Relaxed structures from a DFT study of the aqueous cleavage of the Ge-Ge bond of Ge(OH)2-Ge on an edge of a ten-atom cage cut from germanium and capped with H, as on a (100) face (a cluster model of germanium) by HF; 3 further explicit waters

They can include metastable forms and fragments. Learned potentials proposed many of the starting structures.

The reactants' complex (1 F, 10 Ge, 23 H and 5 O atoms, singlet), relaxed in B3LYP-D4 in a continuum of water:
39
pbc="F F F"
O 0.454 0.732 2.266
Ge 0.825 0.321 0.477
O 2.566 0.852 0.287
Ge -0.614 1.72 -0.911
Ge -0.362 0.95 -3.212
Ge -0.85 -1.439 -3.345
Ge -3.116 -1.846 -2.533
Ge -3.313 -1.136 -0.205
Ge -2.855 1.26 -0.057
Ge -1.764 -2.453 1.149
Ge 0.516 -2.097 0.348
Ge 0.741 -2.715 -2.001
F 1.908 -0.266 3.857
O 3.896 -0.829 2.046
O 2.708 3.495 0.92
O 0.444 3.413 2.447
H 0.402 1.72 2.399
H 3.143 0.277 0.85
H -0.209 3.203 -0.736
H -1.332 1.742 -4.122
H 1.074 1.248 -3.707
H -0.734 -1.892 -4.825
H -3.459 -3.352 -2.657
H -4.135 -1.079 -3.412
H -4.76 -1.398 0.294
H -2.962 1.754 1.406
H -3.902 2.044 -0.884
H -2.128 -3.954 1.043
H -1.857 -2.061 2.643
H 1.573 -2.792 1.241
H 2.191 -2.454 -2.473
H 0.475 -4.232 -2.159
H 1.248 0.19 3.161
H 3.711 -1.722 1.716
H 3.24 -0.695 2.765
H 3.509 3.671 1.437
H 2.75 2.53 0.693
H 1.259 3.541 1.896
H -0.282 3.749 1.9

The products' complex (1 F, 10 Ge, 23 H and 5 O atoms, singlet), relaxed in B3LYP-D4 in a continuum of water:
39
pbc="F F F"
O 1.96 2.272 -1.299
Ge 2.384 1.449 0.239
O 1.6 2.409 1.551
Ge 2.54 -0.985 0.499
Ge 1.859 -1.465 2.796
Ge -0.535 -1.883 2.967
Ge -1.124 -3.666 1.408
Ge -0.857 -2.889 -0.89
Ge 1.471 -2.268 -1.285
Ge -2.392 -1.037 -1.281
Ge -1.735 0.792 0.177
Ge -1.788 0.163 2.528
F 4.029 2.149 0.454
O 0.465 1.03 -3.18
O -0.001 4.206 -1.099
O -1.556 2.876 -2.94
H 1.456 1.708 -1.949
H 0.779 1.996 1.865
H 4.076 -1.148 0.368
H 2.304 -0.286 3.691
H 2.657 -2.714 3.239
H -0.827 -2.344 4.42
H -2.588 -4.115 1.638
H -0.225 -4.9 1.669
H -1.172 -4.051 -1.871
H 1.661 -1.523 -2.625
H 2.32 -3.561 -1.371
H -2.356 -0.594 -2.763
H -3.837 -1.495 -0.972
H -2.59 2.061 -0.06
H -1.201 1.314 3.384
H -3.258 -0.024 2.974
H -0.327 1.623 -3.134
H -2.322 2.494 -2.484
H 0.145 0.158 -2.905
H -0.381 4.148 -0.209
H 0.74 3.553 -1.095
H -1.085 3.4 -2.244
H -0.29 1.146 -0.209

An intermediate (1 F, 10 Ge, 23 H and 5 O atoms, singlet), relaxed in B3LYP-D4 in a continuum of water:
39
pbc="F F F"
O 2.301 -0.263 2.309
Ge 1.131 -0.256 0.83
O 0.911 -2.165 1.273
Ge 2.201 -0.397 -1.362
Ge 1.851 1.728 -2.507
Ge -0.54 2.218 -2.621
Ge -1.629 0.428 -3.877
Ge -1.338 -1.695 -2.705
Ge 1.051 -2.186 -2.567
Ge -2.346 -1.533 -0.485
Ge -1.276 0.259 0.789
Ge -1.59 2.356 -0.419
F 1.447 1.764 1.019
O 0.806 0.208 4.253
O -0.482 -1.938 3.573
O 0.177 2.478 3.205
H 2.584 -1.184 2.441
H 0.41 -2.627 0.584
H 3.711 -0.719 -1.206
H 2.414 1.65 -3.949
H 2.618 2.867 -1.793
H -0.743 3.565 -3.37
H -1.03 0.332 -5.304
H -3.138 0.738 -4.049
H -2.038 -2.829 -3.504
H 1.284 -3.542 -1.855
H 1.633 -2.327 -3.996
H -2.213 -2.888 0.256
H -3.864 -1.257 -0.634
H -1.898 0.347 2.205
H -1.04 3.56 0.382
H -3.105 2.626 -0.628
H 0.01 -2.121 2.719
H 1.538 0.033 3.513
H 0.391 1.086 3.932
H -0.265 -2.676 4.163
H 0.169 -0.573 4.083
H 0.646 2.297 2.344
H -0.748 2.633 2.959

An intermediate (1 F, 10 Ge, 23 H and 5 O atoms, singlet), relaxed in B3LYP-D4 in a continuum of water:
39
pbc="F F F"
O 0.606 2.465 3.335
Ge 0.81 0.88 2.48
O -0.921 0.375 2.494
Ge 2.129 0.885 0.419
Ge 0.587 1.57 -1.356
Ge -0.32 -0.288 -2.658
Ge 1.602 -1.688 -3.229
Ge 2.331 -2.861 -1.214
Ge 3.377 -1.212 0.25
Ge 0.465 -3.975 -0.085
Ge -1.259 -2.387 0.749
Ge -1.982 -1.691 -1.526
F 1.502 -0.165 3.776
O -3.319 1.798 -0.781
O -2.675 2.079 1.701
O -1.17 4.11 2.049
H -3.358 0.856 -1.036
H -1.04 -0.502 2.017
H 3.092 2.054 0.752
H 1.432 2.48 -2.285
H -0.481 2.48 -0.706
H -0.88 0.36 -3.957
H 2.76 -0.843 -3.822
H 1.205 -2.715 -4.322
H 3.465 -3.859 -1.589
H 4.772 -0.796 -0.281
H 3.587 -1.741 1.689
H -0.011 -5.07 -1.093
H 1.128 -4.801 1.062
H -2.393 -3.499 0.919
H -2.303 -2.793 -2.588
H -3.309 -0.855 -1.513
H -2.914 1.941 0.716
H 1.454 2.925 3.454
H -2.137 2.955 1.782
H -2.012 1.352 1.986
H -2.592 2.16 -1.315
H -0.774 4.411 1.216
H -0.453 3.608 2.513

An intermediate (1 F, 10 Ge, 23 H and 5 O atoms, singlet), relaxed in B3LYP-D4 in a continuum of water:
39
pbc="F F F"
O -1.241 -2.432 -1.616
Ge -1.265 -1.933 0.212
O -2.415 -0.56 0.251
Ge 0.945 -1.9 1.28
Ge 2.607 -1.309 -0.424
Ge 3.292 1.034 -0.383
Ge 3.603 1.642 1.961
Ge 1.405 1.756 3.021
Ge 0.63 -0.541 3.297
Ge -0.158 3.102 1.699
Ge -0.633 2.174 -0.555
Ge 1.664 2.525 -1.441
F -2.364 -3.231 0.745
O -3.532 -2.962 -2.521
O -4.7 -0.922 -1.235
O -0.33 -0.408 -2.882
H -2.181 -2.67 -2.023
H -1.948 0.28 -0.021
H 1.04 -3.406 1.628
H 2.064 -1.779 -1.793
H 3.807 -2.229 -0.084
H 4.67 1.056 -1.104
H 4.31 3.018 2.058
H 4.516 0.624 2.69
H 1.562 2.312 4.466
H -0.867 -0.638 3.674
H 1.427 -1.28 4.4
H 0.441 4.544 1.746
H -1.443 3.208 2.578
H -1.235 3.526 -1.144
H 2.288 3.949 -1.291
H 1.768 2.233 -2.97
H -3.59 -2.833 -3.481
H 0.64 -0.439 -2.934
H -4.075 -2.231 -2.112
H -3.925 -0.743 -0.648
H -5.422 -1.166 -0.636
H -0.517 0.297 -2.221
H -0.841 -1.673 -2.188

A reactant or product on its own (10 Ge, 16 H and 2 O atoms, singlet), relaxed in B3LYP-D4 in a continuum of water:
28
pbc="F F F"
O 0.744 -0.581 3.675
Ge 0.853 0.469 2.171
O 1.845 1.927 2.69
Ge 2.193 -0.751 0.541
Ge 2.429 0.721 -1.391
Ge 0.223 1.347 -2.233
Ge -1.005 -0.67 -2.85
Ge -1.283 -2.104 -0.893
Ge 0.916 -2.745 -0.048
Ge -2.55 -0.899 0.813
Ge -1.373 1.151 1.421
Ge -1.037 2.571 -0.536
H 0.051 -0.264 4.275
H 1.291 2.597 3.122
H 3.566 -1.108 1.164
H 3.226 -0.008 -2.5
H 3.242 1.978 -0.998
H 0.399 2.252 -3.482
H -0.246 -1.434 -3.964
H -2.391 -0.291 -3.429
H -2.064 -3.385 -1.29
H 0.78 -3.665 1.19
H 1.682 -3.548 -1.129
H -2.745 -1.781 2.07
H -3.961 -0.553 0.277
H -2.09 1.91 2.567
H -0.287 3.861 -0.125
H -2.409 3.004 -1.109

A reactant or product on its own (1 F, 10 Ge, 17 H and 2 O atoms, singlet), relaxed in B3LYP-D4 in a continuum of water:
30
pbc="F F F"
O 0.402 -1.161 2.691
Ge 0.168 0.609 2.882
O 1.802 1.164 3.395
F -0.61 0.693 4.505
Ge -1.08 1.975 1.279
Ge 0.544 2.923 -0.278
Ge 1.33 1.196 -1.807
Ge 2.536 -0.511 -0.538
Ge 1.498 -2.713 -0.684
Ge -0.923 -2.77 -0.386
Ge -2.066 -0.883 -1.433
Ge -0.583 0.261 -2.995
Ge -2.871 0.649 0.285
H -0.329 -1.593 2.216
H 2.353 1.398 2.63
H -1.647 3.055 2.232
H 1.703 3.539 0.538
H -0.171 4.071 -1.029
H 2.302 1.85 -2.824
H 2.67 -0.064 0.932
H 3.978 -0.625 -1.093
H 2.17 -3.682 0.32
H 1.797 -3.266 -2.1
H -1.464 -4.101 -0.963
H -1.277 -2.796 1.124
H -3.31 -1.416 -2.192
H -0.101 -0.739 -4.074
H -1.349 1.389 -3.73
H -3.601 -0.117 1.412
H -3.872 1.665 -0.314
